Relaxed structures from a DFT study of an adatom of O on free-standing monolayer 2H-WS2

They can include metastable forms and reference structures, such as a clean host or a free molecule. Learned potentials proposed many of the starting structures, and made any amorphous part.

A slab (OS72W36), relaxed in rev-vdW-DF2:
109
Lattice="19.0394 0 0 -9.5197 16.4886 0 0 0 19" pbc="T T F"
S 3.175 1.833 7.247
S 6.348 1.832 7.249
S 9.519 1.832 7.249
S 12.692 1.833 7.247
S 0.003 1.853 7.229
S 15.864 1.853 7.229
S -1.587 4.588 7.248
S 1.589 4.586 7.247
S 4.761 4.581 7.249
S 11.106 4.581 7.25
S 14.278 4.586 7.248
S 6.346 7.328 7.249
S 9.52 7.328 7.25
S 4.756 10.072 7.248
S 7.933 10.075 7.247
S 11.111 10.072 7.248
S -6.34 12.821 7.247
S 3.167 12.821 7.248
S 6.33 12.812 7.229
S 9.536 12.812 7.229
S -7.914 15.565 7.229
S -4.754 15.571 7.247
S 1.581 15.571 7.248
S 4.741 15.565 7.229
S 7.933 4.58 7.25
S -3.173 7.331 7.251
S 0 7.331 7.251
S 3.173 7.329 7.251
S 12.694 7.329 7.251
S -4.758 10.075 7.251
S -1.586 10.076 7.252
S 1.585 10.075 7.251
S -3.171 12.823 7.251
S -0.002 12.823 7.251
S -1.586 15.572 7.251
S 7.933 15.573 7.256
W 0.033 0.019 8.798
W 6.347 0 8.825
W 9.519 0 8.826
W 15.834 0.019 8.799
W -1.586 2.749 8.815
W 4.761 2.748 8.823
W 7.933 2.748 8.825
W 11.106 2.748 8.824
W 1.584 2.752 8.818
W 14.283 2.752 8.819
W -3.175 5.499 8.825
W 0.002 5.499 8.824
W 3.174 5.497 8.825
W 6.347 5.496 8.825
W 9.52 5.496 8.825
W 12.692 5.497 8.826
W -4.759 8.245 8.827
W -1.587 8.245 8.827
W 1.586 8.245 8.827
W 4.76 8.244 8.826
W 7.933 8.244 8.824
W 11.107 8.244 8.826
W -6.345 10.99 8.824
W -3.173 10.992 8.827
W 0 10.992 8.828
W 3.172 10.99 8.825
W 6.342 10.993 8.819
W 9.525 10.993 8.819
W -7.932 13.74 8.815
W -4.757 13.741 8.824
W -1.586 13.74 8.827
W 1.584 13.741 8.825
W 4.759 13.74 8.815
W 7.933 13.704 8.799
W -6.344 16.484 8.818
W 3.171 16.484 8.819
S 7.934 15.573 10.282
S -0.001 1.831 10.392
S 3.171 1.831 10.394
S 6.346 1.833 10.4
S 9.521 1.833 10.4
S 12.696 1.831 10.395
S 15.868 1.831 10.393
S -1.586 4.578 10.396
S 1.587 4.58 10.399
S 4.76 4.579 10.4
S 7.933 4.58 10.401
S 11.106 4.579 10.401
S 14.28 4.58 10.399
S -3.173 7.328 10.403
S 0 7.328 10.403
S 3.174 7.328 10.402
S 6.347 7.329 10.401
S 9.519 7.329 10.401
S 12.693 7.328 10.402
S -4.76 10.077 10.403
S -1.587 10.076 10.403
S 1.587 10.077 10.403
S 4.761 10.077 10.4
S 7.933 10.079 10.395
S 11.106 10.077 10.399
S -6.349 12.826 10.396
S -3.174 12.825 10.403
S 0 12.825 10.403
S 3.176 12.826 10.396
S 6.347 12.826 10.393
S 9.52 12.826 10.393
S -7.934 15.572 10.392
S -4.76 15.573 10.399
S -1.587 15.573 10.402
S 1.587 15.573 10.4
S 4.762 15.572 10.393
O 7.934 15.573 11.771

A slab (OS162W81), relaxed in r2SCAN+rVV10:
244
Lattice="28.5298 0 0 -14.2649 24.7075 0 0 0 19" pbc="T T F"
S 3.172 1.831 7.271
S 6.341 1.83 7.276
S 9.51 1.83 7.277
S 12.68 1.83 7.277
S 15.85 1.83 7.277
S 19.019 1.83 7.276
S 22.188 1.831 7.272
S 0.003 1.853 7.251
S 25.357 1.852 7.251
S -1.585 4.585 7.272
S 1.587 4.582 7.272
S 4.756 4.576 7.276
S 7.925 4.575 7.277
S 11.095 4.575 7.277
S 14.265 4.575 7.277
S 17.435 4.575 7.277
S 20.604 4.576 7.276
S 23.773 4.582 7.273
S -3.17 7.323 7.277
S 0 7.323 7.276
S 3.17 7.321 7.277
S 6.34 7.321 7.277
S 9.51 7.321 7.277
S 12.68 7.321 7.277
S 15.85 7.321 7.277
S 19.02 7.321 7.277
S 22.19 7.321 7.277
S -4.755 10.066 7.277
S -1.585 10.066 7.277
S 1.585 10.066 7.277
S 4.755 10.066 7.277
S 7.925 10.066 7.277
S 11.095 10.066 7.277
S 14.265 10.066 7.277
S 17.435 10.066 7.277
S 20.605 10.066 7.277
S -6.34 12.811 7.277
S -3.17 12.811 7.277
S 0 12.811 7.277
S 3.17 12.811 7.277
S 6.34 12.811 7.277
S 9.51 12.811 7.277
S 12.68 12.811 7.277
S 15.85 12.811 7.277
S 19.02 12.811 7.277
S -7.925 15.557 7.277
S -4.755 15.557 7.277
S -1.585 15.557 7.277
S 1.585 15.557 7.277
S 4.755 15.557 7.277
S 7.925 15.557 7.277
S 11.095 15.556 7.276
S 14.265 15.556 7.276
S 17.435 15.557 7.277
S -9.508 18.301 7.277
S -6.34 18.302 7.277
S -3.17 18.302 7.277
S 0 18.302 7.277
S 3.17 18.302 7.277
S 6.338 18.301 7.277
S 9.506 18.297 7.273
S 12.68 18.3 7.272
S 15.854 18.297 7.273
S -11.087 21.043 7.272
S -7.923 21.046 7.276
S -4.755 21.047 7.277
S -1.585 21.047 7.277
S 1.585 21.047 7.277
S 4.753 21.046 7.277
S 7.917 21.043 7.272
S 11.077 21.034 7.252
S 14.283 21.034 7.251
S -12.659 23.784 7.251
S -9.503 23.791 7.272
S -6.34 23.792 7.277
S -3.17 23.792 7.277
S 0 23.792 7.277
S 3.17 23.792 7.277
S 6.334 23.791 7.273
S 9.49 23.784 7.252
S 12.68 23.793 7.274
W 0.032 0.018 8.805
W 6.341 0 8.838
W 9.51 0 8.839
W 12.68 0 8.839
W 15.85 0 8.839
W 19.019 0 8.839
W 25.329 0.018 8.806
W -1.585 2.747 8.825
W 1.582 2.749 8.829
W 4.755 2.745 8.836
W 7.925 2.745 8.839
W 11.095 2.745 8.839
W 14.265 2.745 8.839
W 17.435 2.745 8.839
W 20.605 2.745 8.837
W 23.778 2.749 8.83
W -3.171 5.493 8.837
W 0.002 5.493 8.837
W 3.17 5.491 8.839
W 6.34 5.491 8.839
W 9.51 5.491 8.839
W 12.68 5.491 8.839
W 15.85 5.491 8.839
W 19.02 5.491 8.839
W 22.189 5.491 8.839
W -4.755 8.236 8.839
W -1.585 8.236 8.84
W 1.585 8.236 8.84
W 4.755 8.236 8.839
W 7.925 8.236 8.839
W 11.095 8.236 8.839
W 14.265 8.236 8.839
W 17.435 8.236 8.839
W 20.605 8.236 8.839
W -6.34 10.981 8.839
W -3.17 10.981 8.839
W 0 10.981 8.839
W 3.17 10.981 8.839
W 6.34 10.981 8.839
W 9.51 10.981 8.839
W 12.68 10.981 8.839
W 15.85 10.981 8.839
W 19.02 10.981 8.839
W -7.925 13.726 8.839
W -4.755 13.726 8.839
W -1.585 13.726 8.839
W 1.585 13.726 8.839
W 4.755 13.726 8.839
W 7.925 13.726 8.839
W 11.095 13.726 8.839
W 14.265 13.726 8.839
W 17.435 13.726 8.839
W -9.51 16.472 8.84
W -6.34 16.472 8.839
W -3.17 16.472 8.839
W 0 16.472 8.839
W 3.17 16.472 8.839
W 6.34 16.472 8.839
W 9.51 16.471 8.839
W 12.68 16.472 8.837
W 15.85 16.471 8.839
W -11.094 19.215 8.837
W -7.925 19.217 8.84
W -4.755 19.217 8.839
W -1.585 19.217 8.839
W 1.585 19.217 8.839
W 4.755 19.217 8.84
W 7.924 19.215 8.837
W 11.09 19.218 8.83
W 14.27 19.218 8.83
W 12.68 21.927 8.806
W -12.678 21.962 8.825
W -9.507 21.962 8.837
W -6.34 21.962 8.84
W -3.17 21.962 8.839
W 0 21.962 8.839
W 3.17 21.962 8.839
W 6.337 21.962 8.837
W 9.509 21.961 8.825
W -11.093 24.703 8.829
W 7.923 24.703 8.83
S 12.682 23.793 10.275
S -0.002 1.827 10.389
S 3.167 1.828 10.393
S 6.339 1.83 10.401
S 9.51 1.83 10.402
S 12.68 1.83 10.402
S 15.85 1.83 10.402
S 19.021 1.831 10.401
S 22.193 1.828 10.394
S 25.363 1.827 10.389
S -1.585 4.572 10.395
S 1.585 4.574 10.399
S 4.755 4.575 10.401
S 7.925 4.575 10.402
S 11.095 4.575 10.402
S 14.265 4.575 10.402
S 17.435 4.575 10.402
S 20.605 4.575 10.401
S 23.775 4.574 10.399
S -3.17 7.32 10.403
S 0 7.32 10.403
S 3.17 7.321 10.402
S 6.34 7.321 10.402
S 9.51 7.321 10.402
S 12.68 7.321 10.402
S 15.85 7.321 10.402
S 19.02 7.321 10.402
S 22.19 7.321 10.402
S -4.755 10.066 10.402
S -1.585 10.066 10.402
S 1.585 10.066 10.402
S 4.755 10.066 10.402
S 7.925 10.066 10.402
S 11.095 10.066 10.402
S 14.265 10.066 10.402
S 17.435 10.066 10.402
S 20.605 10.066 10.402
S -6.34 12.811 10.402
S -3.17 12.811 10.402
S 0 12.811 10.402
S 3.17 12.811 10.402
S 6.34 12.811 10.402
S 9.51 12.811 10.402
S 12.68 12.811 10.402
S 15.85 12.811 10.402
S 19.02 12.811 10.402
S -7.925 15.557 10.402
S -4.755 15.557 10.402
S -1.585 15.557 10.402
S 1.585 15.557 10.402
S 4.755 15.557 10.402
S 7.925 15.557 10.402
S 11.096 15.557 10.401
S 14.264 15.557 10.401
S 17.435 15.556 10.402
S -9.51 18.302 10.403
S -6.34 18.302 10.402
S -3.17 18.302 10.402
S 0 18.302 10.402
S 3.17 18.302 10.402
S 6.34 18.302 10.403
S 9.511 18.303 10.399
S 12.68 18.306 10.394
S 15.849 18.303 10.399
S -11.098 21.049 10.395
S -7.926 21.048 10.403
S -4.755 21.047 10.402
S -1.585 21.047 10.402
S 1.585 21.047 10.402
S 4.755 21.047 10.403
S 7.928 21.049 10.395
S 11.097 21.051 10.39
S 14.264 21.051 10.389
S -12.684 23.792 10.389
S -9.511 23.793 10.399
S -6.34 23.793 10.402
S -3.17 23.792 10.402
S 0 23.792 10.402
S 3.17 23.792 10.402
S 6.341 23.793 10.399
S 9.515 23.792 10.39
O 12.684 23.795 11.749
